Relaxed crystal structures

CaLaTi2O6 (R32), relaxed in r2SCAN:
{"group": "R32", "cell": {"a": 5.524, "c": 13.369}, "sites": [["Ca", "3a", 0, 0, 0], ["La", "3b", 0, 0, 0.5], ["Ti", "6c", 0, 0, 0.2506], ["O", "9d", 0.4312, 0, 0], ["O", "9e", 0.5607, 0, 0.5]]}

Sr2TiVO6 (P4/mmm), relaxed in r2SCAN:
{"group": "P4/mmm", "cell": {"a": 5.481, "c": 3.868}, "sites": [["Sr", "2e", 0, 0.5, 0.5], ["V", "1a", 0, 0, 0], ["Ti", "1c", 0.5, 0.5, 0], ["O", "1b", 0, 0, 0.5], ["O", "1d", 0.5, 0.5, 0.5], ["O", "4j", 0.2475, 0.2475, 0]]}

Ba2TiVO6 (P4/mmm), relaxed in r2SCAN:
{"group": "P4/mmm", "cell": {"a": 5.609, "c": 3.96}, "sites": [["Ba", "2e", 0, 0.5, 0.5], ["V", "1a", 0, 0, 0], ["Ti", "1c", 0.5, 0.5, 0], ["O", "1b", 0, 0, 0.5], ["O", "1d", 0.5, 0.5, 0.5], ["O", "4j", 0.2475, 0.2475, 0]]}

Sr2TiMoO6 (Fm-3m), relaxed in HSE06:
{"group": "Fm-3m", "cell": {"a": 7.885}, "sites": [["Sr", "8c", 0.25, 0.25, 0.25], ["Ti", "4a", 0, 0, 0], ["Mo", "4b", 0.5, 0.5, 0.5], ["O", "24e", 0.2467, 0, 0]]}

Ba2TiMoO6 (P4/mmm), relaxed in r2SCAN:
{"group": "P4/mmm", "cell": {"a": 5.705, "c": 4.012}, "sites": [["Ba", "2e", 0, 0.5, 0.5], ["Mo", "1a", 0, 0, 0], ["Ti", "1c", 0.5, 0.5, 0], ["O", "1b", 0, 0, 0.5], ["O", "1d", 0.5, 0.5, 0.5], ["O", "4j", 0.2523, 0.2523, 0]]}
